Relaxed structures: amorphous Co89Hf11

A learned potential made each cell by melting and quenching, and DFT then relaxed it at 0 K.

A cell of the glass, with its volume free (Co88Hf11), relaxed in r2SCAN:
99
Lattice="10.5937 0 0 0 10.5937 0 0 0 10.5937" pbc="T T T"
Hf 10.433 1.03 0.026
Co 2.892 1.427 0.116
Hf 9.726 6.836 0.198
Co 1.724 7.591 0.211
Co 9.739 3.998 0.26
Co 5.191 2.744 0.375
Co 8.765 9.559 0.636
Co 7.373 1.009 0.731
Co 1.179 5.184 0.75
Co 3.484 9.169 0.803
Co 2.955 3.82 0.91
Co 4.959 0.491 0.953
Co 7.005 3.982 1.11
Co 7.389 7.799 1.195
Co 3.649 6.537 1.343
Co 0.443 9.11 1.283
Co 0.92 2.721 1.577
Co 6.149 6.062 1.916
Co 5.266 8.318 2.216
Co 3.728 1.982 2.339
Hf 8.71 2.579 2.366
Co 4.666 4.276 2.352
Co 0.654 6.907 2.396
Co 9.75 0.124 2.643
Hf 1.789 0.273 2.591
Co 6.019 2.087 2.613
Co 8.512 5.8 2.59
Co 9.195 8.174 2.625
Co 10.564 4.619 2.748
Co 2.81 8.219 2.844
Co 2.395 5.448 2.923
Hf 7.091 10.248 2.902
Co 4.294 10.314 3.034
Co 2.302 3.304 3.457
Co 6.727 4.231 3.544
Co 0.251 2.214 3.831
Co 0.622 8.8 3.793
Co 7.156 7.73 3.895
Hf 4.588 6.485 4.038
Co 4.57 3.11 4.397
Co 10.016 6.525 4.48
Co 9.012 3.858 4.589
Co 1.886 6.899 4.628
Co 9.107 9.281 4.648
Co 8.925 1.064 4.748
Co 7.042 2.227 4.826
Co 4.908 8.934 4.849
Co 4.906 0.902 4.873
Co 0.765 4.402 4.943
Co 7.724 5.743 5.029
Co 2.626 9.542 5.028
Co 0.358 0.029 5.336
Co 3.022 4.662 5.401
Hf 2.281 1.689 5.551
Hf 6.969 10.02 6.038
Co 10.284 2.538 6.12
Hf 5.667 4.609 6.119
Co 8.559 7.625 6.124
Co 0.564 8.226 6.127
Co 6.121 7.37 6.183
Co 3.364 7.624 6.495
Co 9.763 5.032 6.63
Co 1.275 6.025 6.68
Co 4.178 0.11 6.899
Co 6.103 1.994 6.927
Co 7.987 3.564 6.895
Co 3.945 2.877 7.019
Co 8.518 1.281 7.134
Co 9.571 9.599 7.164
Co 1.546 3.623 7.344
Co 1.955 9.767 7.374
Co 7.444 5.9 7.496
Co 3.335 5.379 7.601
Co 5.226 8.815 7.76
Co 0.293 0.845 7.888
Co 9.822 7.012 7.917
Co 5.28 6.465 8.328
Co 2.515 1.392 8.38
Co 10.003 3.011 8.39
Co 1.396 7.617 8.422
Co 6.422 0.17 8.462
Co 5.812 4.079 8.584
Hf 7.623 8.148 8.79
Co 8.848 4.981 8.944
Co 4.858 1.742 8.959
Co 0.671 5.238 8.96
Co 3.495 7.999 9.038
Co 8.551 0.027 9.159
Co 3.475 3.601 9.216
Co 4.132 10.226 9.348
Hf 7.63 2.603 9.431
Co 10.357 9.038 9.358
Co 1.275 3.086 9.775
Co 2.902 5.835 9.81
Co 1.837 9.935 9.815
Co 7.186 5.837 10.209
Co 5.304 7.489 10.45
Co 4.987 5.067 10.579
Co 6.321 9.583 10.56

A cell of the glass, with its volume free (Co90Hf11), relaxed in r2SCAN:
101
Lattice="10.6451 0 0 0 10.6451 0 0 0 10.6451" pbc="T T T"
Co 3.178 10.354 0.129
Co 8.326 3.258 0.15
Hf 3.632 4.787 0.393
Co 9.983 5.318 0.458
Co 8.891 0.883 0.72
Co 3.921 2.07 0.789
Co 5.657 6.831 0.943
Co 1.035 0.286 0.971
Co 8.456 7.236 1.03
Co 9.924 9.335 1.115
Co 5.833 3.443 1.216
Co 1.717 2.608 1.293
Co 7.615 5.13 1.292
Co 5.256 0.455 1.55
Co 0.218 7.255 1.547
Co 2.07 8.658 1.625
Co 4.364 8.911 1.828
Hf 7.05 9.247 1.943
Co 1.216 5.084 1.959
Co 3.168 6.634 2.187
Hf 9.989 3.171 2.301
Co 7.314 1.408 2.486
Co 9.472 0.314 2.77
Co 5.117 5.191 2.787
Hf 3.054 0.463 2.853
Co 5.11 2.282 3.112
Co 9.58 5.683 3.067
Co 7.215 6.64 3.06
Co 0.837 9.665 3.247
Co 0.836 1.435 3.32
Hf 2.895 3.667 3.325
Co 5.112 7.514 3.377
Hf 7.248 3.968 3.591
Hf 9.395 8.205 3.603
Co 1.221 7.059 3.705
Co 5.421 10.184 3.836
Co 3.034 8.608 4.022
Co 7.75 10.464 4.398
Co 0.971 4.914 4.49
Co 8.83 2.009 4.567
Co 3.421 6.087 4.55
Co 6.908 8.384 4.702
Co 10.139 0.042 4.952
Co 6.365 1.686 4.965
Co 9.51 4.196 5.044
Co 3.718 1.793 5.134
Co 4.952 3.793 5.068
Co 5.837 5.916 5.196
Co 2.184 10.594 5.337
Co 8.05 6.314 5.384
Co 0.782 8.696 5.473
Co 4.79 8.026 5.598
Hf 1.012 2.242 5.658
Co 10.268 6.548 5.764
Co 8.968 8.851 6.006
Co 7.183 3.735 6.15
Co 2.873 4.205 6.064
Co 1.796 6.342 6.397
Hf 4.883 10.461 6.35
Co 2.799 8.466 6.542
Co 7.955 0.548 6.604
Co 9.245 2.551 6.915
Co 4.113 6.237 6.933
Co 0.552 4.364 6.98
Co 6.682 8.098 7.038
Co 10.411 0.122 7.168
Co 8.926 4.925 7.204
Co 3.342 2.207 7.408
Co 5.07 4.153 7.393
Co 6.082 1.834 7.491
Co 6.695 5.807 7.599
Co 8.814 7.154 7.688
Co 0.33 8.336 7.755
Co 8.708 9.428 8.144
Co 0.682 2.127 8.241
Hf 2.18 10.387 8.154
Co 4.587 8.586 8.256
Co 2.661 4.659 8.416
Co 6.54 10.138 8.388
Co 7.403 3.475 8.49
Co 2.462 7.277 8.527
Co 0.239 6.001 8.614
Co 8.763 1.331 8.852
Co 9.77 3.738 9.001
Co 4.44 0.611 9.056
Co 4.75 6.321 9.14
Co 4.719 3.047 9.334
Co 8.363 5.665 9.512
Co 6.921 7.616 9.491
Co 10.394 10.382 9.57
Co 2.477 2.145 9.657
Co 9.764 7.79 9.838
Co 6.25 4.827 9.969
Co 1.328 8.746 10.097
Co 1.116 4.09 10.153
Hf 6.572 1.379 10.274
Co 8.075 9.593 10.272
Co 5.477 9.362 10.418
Co 10.593 2.047 10.459
Co 1.604 6.394 10.526
Co 3.61 7.812 10.546

A cell of the glass, with its volume free (Co88Hf11), relaxed in r2SCAN:
99
Lattice="10.5922 0 0 0 10.5922 0 0 0 10.5922" pbc="T T T"
Co 9.518 2.853 0.058
Co 4.817 2.044 0.24
Co 7.753 4.667 0.423
Co 5.936 8.542 0.424
Co 8.742 6.887 0.506
Co 1.304 4.04 0.608
Hf 10.348 9.154 0.66
Co 3.811 4.044 0.938
Co 0.556 6.452 0.937
Co 2.522 1.796 1.094
Co 2.279 9.93 1.142
Co 4.453 10.495 1.406
Co 9.738 4.709 1.509
Co 6.604 0.82 1.61
Co 2.733 5.913 1.639
Co 3.906 7.918 1.632
Co 6.133 3.539 1.686
Hf 6.116 6.186 1.812
Co 7.944 8.867 1.756
Co 8.255 2.669 1.923
Co 9.127 0.557 1.955
Co 0.146 2.648 2.263
Co 0.743 0.424 2.538
Co 1.471 8.03 2.527
Co 4.52 2.226 2.593
Co 9.553 6.844 2.719
Co 5.81 8.982 2.753
Co 2.348 3.247 2.944
Co 0.899 5.165 3.065
Co 4.293 4.662 3.232
Co 2.91 0.758 3.3
Co 3.492 9.062 3.579
Co 6.755 2.229 3.692
Hf 8.704 4.432 3.748
Co 7.523 10.356 3.677
Co 5.187 0.347 3.844
Co 7.483 7.633 3.766
Hf 9.779 9.166 3.795
Co 2.879 6.535 3.912
Co 5.097 7.053 3.924
Co 9.172 1.69 4.085
Co 6.236 4.508 4.421
Co 0.788 7.133 4.628
Co 1.428 9.811 4.581
Hf 1.259 1.914 5.024
Co 2.587 4.381 4.955
Co 9.189 6.822 5.241
Co 0.248 4.836 5.32
Hf 4.535 2.599 5.393
Co 3.476 0.08 5.556
Co 6.756 0.607 5.677
Co 4.457 5.654 5.707
Co 6.773 6.443 5.72
Co 2.716 8.203 5.702
Hf 5.495 8.844 5.737
Co 8.075 8.905 5.732
Co 7.735 2.751 5.757
Co 8.418 4.898 6.217
Hf 9.46 0.392 6.333
Co 2.041 6.05 6.508
Co 9.947 3.026 6.64
Co 0.067 8.285 6.558
Co 6.103 3.987 6.905
Co 1.463 10.106 6.88
Co 1.7 3.633 7.057
Co 3.086 1.597 7.391
Co 4.079 7.232 7.441
Co 5.23 0.351 7.489
Co 10.418 5.654 7.467
Co 3.792 4.483 7.676
Co 3.533 9.525 7.721
Co 7.084 1.784 7.775
Hf 8.343 7.37 7.786
Co 5.915 6.001 7.861
Co 7.477 10.043 7.861
Co 0.889 1.341 8.095
Co 1.926 7.763 8.127
Co 4.989 2.479 8.478
Hf 8.14 4.148 8.557
Co 5.798 8.449 8.573
Co 9.185 1.627 8.67
Co 9.909 9.883 8.654
Co 0.331 3.431 8.914
Co 1.731 5.451 8.997
Co 10.516 7.506 9.231
Co 1.568 9.769 9.304
Co 2.748 3.131 9.476
Co 3.297 0.728 9.633
Co 5.884 0.116 9.777
Co 5.625 4.26 9.845
Co 10.003 5.326 9.84
Hf 4.08 6.32 9.894
Co 6.809 6.543 9.878
Co 7.966 8.785 9.861
Co 3.898 9.058 9.956
Co 7.093 2.315 10.268
Co 8.365 0.365 10.401
Co 0.584 1.169 10.491
Co 2.041 7.788 10.581

A cell of the glass, with its volume free (Co90Hf11), relaxed in r2SCAN:
101
Lattice="10.6444 0 0 0 10.6444 0 0 0 10.6444" pbc="T T T"
Co 4.16 7.739 0.007
Co 8.298 4.711 0.064
Co 6.827 0.298 0.245
Co 0.125 7.736 0.296
Co 0.083 10.325 0.524
Co 2.24 6.629 0.613
Co 8.379 6.982 0.555
Hf 0.531 2.704 0.89
Co 8.558 9.275 0.884
Co 4.316 5.219 0.964
Co 10.48 5.411 1.022
Co 5.976 8.822 1.12
Co 8.877 1.151 1.235
Co 4.873 0.292 1.643
Co 3.562 2.256 1.797
Hf 6.202 2.671 1.773
Co 2.305 4.396 1.825
Co 6.677 5.373 1.761
Co 3.456 9.108 1.87
Co 8.754 3.449 2.044
Co 4.896 7.032 2.234
Co 1.16 8.851 2.175
Co 1.567 0.48 2.358
Co 9.99 7.371 2.519
Co 7.082 10.507 2.508
Co 7.507 7.906 2.636
Co 8.644 5.62 3.049
Co 0.32 4.404 3.059
Hf 2.137 6.625 3.141
Co 4.566 4.733 3.209
Hf 9.598 10.075 3.155
Co 10.389 1.984 3.29
Co 3.507 0.526 3.543
Co 2.055 2.665 3.51
Co 8.007 1.701 3.705
Co 6.917 3.991 3.834
Hf 5.137 9.047 3.92
Co 6.405 6.334 4.012
Co 4.303 2.604 4.242
Co 2.54 8.997 4.298
Co 5.922 0.918 4.369
Co 9.149 3.761 4.46
Co 0.367 8.209 4.538
Co 8.679 7.521 4.645
Co 4.179 6.695 4.732
Co 2.641 4.643 4.824
Co 7.464 9.523 4.766
Co 10.573 5.762 4.919
Hf 1.223 0.559 5.125
Co 0.669 3.338 5.208
Co 9.488 1.637 5.562
Co 7.979 5.455 5.657
Co 9.603 9.553 5.693
Hf 5.257 4.413 5.847
Co 1.927 6.936 5.839
Co 3.692 0.123 5.899
Co 7.51 2.959 6.008
Co 7.512 0.605 6.256
Co 2.887 2.512 6.322
Co 3.758 8.414 6.345
Co 5.376 1.75 6.449
Hf 6.434 7.457 6.378
Co 1.452 9.061 6.694
Co 9.653 4.2 6.777
Hf 9.936 7.235 7.039
Co 3.805 6.149 7.073
Co 0.381 2.315 7.232
Co 5.454 9.859 7.253
Hf 1.542 4.831 7.36
Co 10.043 0.099 7.466
Co 8.004 9.282 7.468
Co 1.859 0.601 7.715
Co 8.706 2.079 7.928
Co 5.904 5.464 8.141
Co 4.089 1.152 8.225
Co 6.374 2.928 8.171
Co 4.126 3.623 8.177
Co 8.055 4.482 8.358
Co 3.173 9.423 8.362
Co 6.701 0.654 8.535
Co 4.933 7.729 8.509
Co 7.759 6.818 8.657
Co 1.851 7.251 8.695
Co 1.977 2.713 8.849
Co 0.665 9.497 8.956
Co 10.214 3.673 9.181
Co 10.096 6.017 9.341
Co 9.303 8.441 9.318
Co 0.025 1.34 9.424
Co 3.734 5.679 9.352
Co 8.746 0.057 9.523
Co 6.905 8.873 9.539
Co 4.825 9.992 9.877
Co 5.204 1.865 10.143
Co 7.932 2.44 10.13
Co 5.901 4.19 10.145
Co 1.532 4.846 10.054
Co 6.148 6.547 10.4
Hf 2.627 0.71 10.456
Co 3.451 3.419 10.473
Co 2.16 8.896 10.592
